Relaxed point defects in NaMnO2 (Pmmn)

Each is one defect in a periodic cell, named by the atoms that it adds and removes. Nearby atoms may have rearranged, and its site needn't be the most stable one. Unless it was free, the lattice is the bulk crystal's, which may come from another functional.

One O vacancy (Mn24Na24O47), relaxed in r2SCAN+U:
95
Lattice="-8.5955 0.0048 6.3045 -8.5955 0.0048 -6.3045 -22.916 -9.5341 0" pbc="T T T"
Na -27.901 -8.308 -4.703
Na -19.299 -3.567 -4.698
Na -16.44 -3.588 -4.703
O -25.016 -5.947 -4.372
O -22.171 -5.948 -4.389
O -13.578 -1.174 -4.381
O -10.713 -1.181 -4.389
Mn -26.472 -5.945 -3.106
Mn -23.6 -5.949 -3.091
Mn -20.741 -5.947 -3.091
Mn -15.014 -1.18 -3.101
Mn -12.139 -1.167 -3.105
Mn -9.286 -1.195 -3.105
O -32.199 -8.334 -2.849
O -29.347 -8.328 -2.845
O -26.472 -8.329 -2.847
O -20.736 -3.561 -2.847
O -17.869 -3.567 -2.847
O -14.994 -3.568 -2.845
O -19.31 -5.963 -1.785
O -25.031 -5.933 -1.785
O -22.171 -5.948 -1.781
O -16.441 -1.179 -1.792
O -13.579 -1.233 -1.783
O -10.712 -1.181 -1.795
O -7.846 -1.13 -1.783
O -27.894 -5.93 -1.745
Mn -30.774 -8.426 -1.554
Mn -13.567 -3.47 -1.554
Mn -33.638 -8.305 -1.539
Mn -27.905 -8.298 -1.543
Mn -25.04 -8.331 -1.538
Mn -22.173 -8.335 -1.536
Mn -22.168 -3.561 -1.537
Mn -19.301 -3.565 -1.538
Mn -16.436 -3.598 -1.543
O -35.063 -8.337 -0.256
O -32.186 -8.313 -0.266
O -29.356 -8.304 -0.267
O -26.479 -8.338 -0.26
O -23.607 -8.342 -0.257
O -20.738 -8.341 -0.256
O -23.603 -3.554 -0.256
O -20.734 -3.554 -0.257
O -17.863 -3.558 -0.26
O -14.985 -3.593 -0.268
O -12.155 -3.584 -0.266
O -9.278 -3.559 -0.256
Na -15.053 -5.956 0.11
Na -29.288 -5.941 0.11
Na -26.474 -5.947 0.056
Na -23.614 -5.95 0.075
Na -20.727 -5.947 0.075
Na -17.867 -5.949 0.056
Na -17.875 -1.178 0.06
Na -15.019 -1.172 0.07
Na -12.139 -1.171 0.068
Na -9.286 -1.192 0.068
Na -6.406 -1.19 0.07
Na -3.55 -1.184 0.06
Na -33.638 -8.324 1.606
Na -30.767 -8.328 1.608
Na -27.9 -8.326 1.603
Na -25.045 -8.323 1.592
Na -22.169 -8.316 1.597
Na -22.172 -3.58 1.597
Na -19.296 -3.572 1.592
Na -16.441 -3.57 1.603
Na -13.574 -3.568 1.607
O -25.135 -5.955 1.865
O -27.921 -5.945 1.932
O -22.171 -5.948 1.888
O -19.207 -5.941 1.865
O -16.442 -1.183 1.923
O -13.578 -1.18 1.919
O -10.713 -1.181 1.921
O -7.848 -1.182 1.919
Mn -23.608 -5.99 3.166
Mn -26.464 -5.947 3.198
Mn -20.733 -5.906 3.167
Mn -15.006 -1.177 3.203
Mn -12.146 -1.178 3.206
Mn -9.279 -1.184 3.206
O -26.474 -8.355 3.46
O -32.201 -8.331 3.457
O -29.333 -8.345 3.46
O -20.737 -3.557 3.455
O -15.008 -3.551 3.46
O -17.867 -3.54 3.46
O -13.579 -1.178 4.512
O -10.713 -1.181 4.513
O -25.043 -5.961 4.56
Mn -27.903 -8.314 4.77
Mn -19.299 -3.586 4.765
Mn -16.438 -3.582 4.769
